Relaxed point defects in ScAl6 (Cmmm)

Each is one defect in a periodic cell, named by the atoms that it adds and removes. Nearby atoms may have rearranged, and its site needn't be the most stable one. Unless it was free, the lattice is the bulk crystal's, which may come from another functional.

One interstitial H atom (Al12HSc2), relaxed in r2SCAN with the lattice free:
15
Lattice="-0.0141 0.0154 -4.0554 -4.0304 -0.0375 -0.0142 -1.8849 14.4979 -0.0589" pbc="T T T"
Al -2.106 1.962 -4.064
Al -2.01 4.262 -2.221
Al -3.963 6.266 -2.161
Al -1.938 8.263 -2.151
Sc -4.095 1.988 -2.061
Al -3.947 10.263 -2.13
Sc -1.94 12.418 -2.111
Al -3.957 14.435 -2.107
H -1.101 3.251 -1.006
Al -1.918 6.245 -0.153
Al -3.915 4.239 -0.097
Al -3.953 8.245 -0.123
Al -1.929 10.26 -0.096
Al -3.946 12.327 -0.09
Al -1.947 14.446 -0.083
